Relaxed surfaces of NbHC4Sc2Mo2 (R-3m)

Miller indices refer to the conventional cell with roughly a = 3.1 Å, c = 38.6 Å. A slab's termination, or an adsorbate's site, needn't be the most stable one. Unless it was free, the lattice is the bulk crystal's, which may come from another functional.

A (0001) slab (4 C, 1 H, 2 Mo, 1 Nb and 2 Sc atoms), relaxed in PBEsol with the first 4 atoms held:
10
Lattice="3.1476 0 0 -1.5738 2.7259 0 0 0 26.1393" pbc="T T F"
Mo 0 0 11.297
C 0 1.817 12.535
Nb 1.574 0.909 13.788
C 0 0 15.04
H 0 0 7.807
Sc 0 1.817 8.844
C 1.574 0.909 10.081
Mo 0 1.817 16.259
C 1.574 0.909 17.512
Sc 0 0 18.684
